Relaxed structures: Cmce P(010) on Pnma SnSe(100)

5 cells of P(010) on 4 of SnSe(100), with [001] along [001]; the film is strained by +2.8% and +0.1% in the plane and +0.0% along its normal. The learned potential PET-MAD placed the film on the substrate, for up to three pairs of terminations. DFT then relaxed up to 6 Å on each side of the interface, with the rest of the substrate held and the rest of the film rigid, and the same atoms of each slab alone.

The interface (P100Se32Sn32), relaxed in r2SCAN+rVV10:
164
Lattice="0 4.6081 0 -16.4488 0 0 0 0 60.48" pbc="T T F"
Sn -13.381 4.126 6.798
Sn -9.268 4.126 6.798
Sn -5.156 4.126 6.798
Sn -1.044 4.126 6.798
Se -15.437 2.27 7.103
Se -11.324 2.27 7.103
Se -7.212 2.27 7.103
Se -3.1 2.27 7.103
Se -13.382 4.575 9.5
Se -9.27 4.575 9.5
Se -5.158 4.575 9.5
Se -1.046 4.575 9.5
Sn -15.439 1.81 9.802
Sn -11.327 1.81 9.802
Sn -7.215 1.81 9.802
Sn -3.103 1.81 9.802
Sn -13.365 2.869 12.562
Sn -9.252 2.869 12.562
Sn -5.14 2.869 12.562
Sn -1.028 2.869 12.562
Se -15.421 0.089 12.897
Se -11.309 0.089 12.897
Se -7.196 0.089 12.897
Se -3.084 0.089 12.897
Se -13.365 2.393 15.286
Se -9.252 2.393 15.286
Se -5.14 2.393 15.286
Se -1.028 2.393 15.286
Sn -15.421 0.565 15.622
Sn -11.309 0.565 15.622
Sn -7.196 0.565 15.622
Sn -3.084 0.565 15.622
Sn -13.365 4.043 18.305
Sn -9.252 4.043 18.305
Sn -5.14 4.043 18.305
Sn -1.028 4.043 18.305
Se -15.421 2.216 18.64
Se -11.309 2.216 18.64
Se -7.196 2.216 18.64
Se -3.084 2.216 18.64
Se -13.365 4.519 21.029
Se -9.252 4.519 21.029
Se -5.14 4.519 21.029
Se -1.028 4.519 21.029
Sn -15.421 1.739 21.365
Sn -11.309 1.739 21.365
Sn -7.196 1.739 21.365
Sn -3.084 1.739 21.365
Sn -13.364 2.815 24.088
Sn -9.252 2.834 24.097
Sn -5.127 2.835 24.098
Sn -1.015 2.815 24.088
Se -15.414 0.045 24.391
Se -11.311 0.054 24.392
Se -7.19 0.063 24.396
Se -3.068 0.054 24.392
Se -13.369 2.341 26.8
Se -1.005 2.341 26.8
Se -9.257 2.377 26.808
Se -5.117 2.378 26.808
Sn -15.411 0.466 27.102
Sn -11.31 0.495 27.093
Sn -7.187 0.528 27.087
Sn -3.064 0.496 27.093
P -15.405 2.064 30.237
P -12.104 2.032 30.277
P -8.82 1.981 30.338
P -5.542 1.98 30.339
P -2.258 2.03 30.278
P -13.744 3.529 30.251
P -10.443 3.484 30.305
P -7.181 3.454 30.334
P -3.919 3.483 30.306
P -0.619 3.528 30.252
P -15.405 1.217 32.335
P -12.116 1.197 32.377
P -8.825 1.164 32.44
P -5.536 1.163 32.44
P -2.246 1.196 32.378
P -13.769 4.34 32.356
P -10.485 4.311 32.407
P -7.181 4.292 32.436
P -3.877 4.311 32.408
P -0.592 4.34 32.357
P -13.761 1.988 35.656
P -10.471 1.988 35.656
P -7.181 1.988 35.656
P -3.891 1.988 35.656
P -0.602 1.988 35.656
P -15.405 3.459 35.656
P -12.115 3.459 35.656
P -8.826 3.459 35.656
P -5.536 3.459 35.656
P -2.246 3.459 35.656
P -13.76 1.155 37.749
P -10.471 1.155 37.749
P -7.181 1.155 37.749
P -3.891 1.155 37.749
P -0.601 1.155 37.749
P -15.405 4.292 37.749
P -12.116 4.292 37.749
P -8.826 4.292 37.749
P -5.536 4.292 37.749
P -2.246 4.292 37.749
P -15.405 1.988 40.985
P -12.116 1.988 40.985
P -8.826 1.988 40.985
P -5.536 1.988 40.985
P -2.246 1.988 40.985
P -13.76 3.459 40.985
P -10.47 3.459 40.985
P -7.181 3.459 40.985
P -3.891 3.459 40.985
P -0.601 3.459 40.985
P -15.405 1.155 43.078
P -12.116 1.155 43.078
P -8.826 1.155 43.078
P -5.536 1.155 43.078
P -2.246 1.155 43.078
P -13.761 4.292 43.078
P -10.471 4.292 43.078
P -7.181 4.292 43.078
P -3.891 4.292 43.078
P -0.602 4.292 43.078
P -13.761 1.988 46.314
P -10.471 1.988 46.314
P -7.181 1.988 46.314
P -3.891 1.988 46.314
P -0.602 1.988 46.314
P -15.405 3.459 46.314
P -12.115 3.459 46.314
P -8.826 3.459 46.314
P -5.536 3.459 46.314
P -2.246 3.459 46.314
P -13.76 1.155 48.407
P -10.471 1.155 48.407
P -7.181 1.155 48.407
P -3.891 1.155 48.407
P -0.601 1.155 48.407
P -15.405 4.292 48.407
P -12.116 4.292 48.407
P -8.826 4.292 48.407
P -5.536 4.292 48.407
P -2.246 4.292 48.407
P -15.412 2.036 51.644
P -12.123 2.036 51.644
P -8.833 2.036 51.644
P -5.543 2.036 51.644
P -2.253 2.036 51.644
P -13.769 3.501 51.65
P -10.479 3.501 51.65
P -7.189 3.501 51.65
P -3.9 3.501 51.65
P -0.61 3.501 51.65
P -15.413 1.195 53.715
P -12.123 1.195 53.715
P -8.834 1.195 53.715
P -5.544 1.195 53.715
P -2.254 1.195 53.715
P -13.769 4.345 53.722
P -10.479 4.345 53.722
P -7.189 4.345 53.722
P -3.899 4.345 53.722
P -0.61 4.345 53.722

The strained slab of Cmce P(010) alone (P100), relaxed in r2SCAN+rVV10:
100
Lattice="0 4.6081 0 -16.4488 0 0 0 0 38.4" pbc="T T F"
P -15.403 2.017 7.48
P -12.112 2.02 7.48
P -8.823 2.021 7.481
P -5.533 2.021 7.481
P -2.245 2.019 7.48
P -13.758 3.49 7.485
P -10.468 3.492 7.483
P -7.178 3.492 7.485
P -3.888 3.492 7.484
P -0.598 3.489 7.485
P -15.403 1.188 9.581
P -12.113 1.189 9.58
P -8.824 1.191 9.581
P -5.533 1.19 9.58
P -2.245 1.188 9.581
P -13.758 4.318 9.587
P -10.467 4.32 9.585
P -7.179 4.322 9.585
P -3.89 4.319 9.586
P -0.6 4.319 9.587
P -13.752 1.906 12.822
P -10.462 1.906 12.822
P -7.172 1.906 12.822
P -3.882 1.906 12.822
P -0.593 1.906 12.822
P -15.396 3.377 12.822
P -12.107 3.377 12.822
P -8.817 3.377 12.822
P -5.527 3.377 12.822
P -2.237 3.377 12.822
P -13.752 1.074 14.915
P -10.462 1.074 14.915
P -7.172 1.074 14.915
P -3.882 1.074 14.915
P -0.593 1.074 14.915
P -15.397 4.21 14.915
P -12.107 4.21 14.915
P -8.817 4.21 14.915
P -5.527 4.21 14.915
P -2.238 4.21 14.915
P -15.397 1.906 18.151
P -12.107 1.906 18.151
P -8.817 1.906 18.151
P -5.527 1.906 18.151
P -2.238 1.906 18.151
P -13.751 3.377 18.151
P -10.462 3.377 18.151
P -7.172 3.377 18.151
P -3.882 3.377 18.151
P -0.592 3.377 18.151
P -15.396 1.074 20.244
P -12.107 1.074 20.244
P -8.817 1.074 20.244
P -5.527 1.074 20.244
P -2.237 1.074 20.244
P -13.752 4.21 20.244
P -10.462 4.21 20.244
P -7.172 4.21 20.244
P -3.882 4.21 20.244
P -0.593 4.21 20.244
P -13.752 1.906 23.48
P -10.462 1.906 23.48
P -7.172 1.906 23.48
P -3.882 1.906 23.48
P -0.593 1.906 23.48
P -15.396 3.377 23.48
P -12.107 3.377 23.48
P -8.817 3.377 23.48
P -5.527 3.377 23.48
P -2.237 3.377 23.48
P -13.752 1.074 25.573
P -10.462 1.074 25.573
P -7.172 1.074 25.573
P -3.882 1.074 25.573
P -0.593 1.074 25.573
P -15.397 4.21 25.573
P -12.107 4.21 25.573
P -8.817 4.21 25.573
P -5.527 4.21 25.573
P -2.238 4.21 25.573
P -15.404 1.954 28.81
P -12.114 1.954 28.81
P -8.824 1.954 28.81
P -5.534 1.954 28.81
P -2.245 1.954 28.81
P -13.76 3.419 28.816
P -10.47 3.419 28.816
P -7.181 3.419 28.816
P -3.891 3.419 28.816
P -0.601 3.419 28.816
P -15.404 1.113 30.881
P -12.114 1.113 30.881
P -8.825 1.113 30.881
P -5.535 1.113 30.881
P -2.245 1.113 30.881
P -13.76 4.263 30.888
P -10.47 4.263 30.888
P -7.18 4.263 30.888
P -3.89 4.263 30.888
P -0.601 4.263 30.888
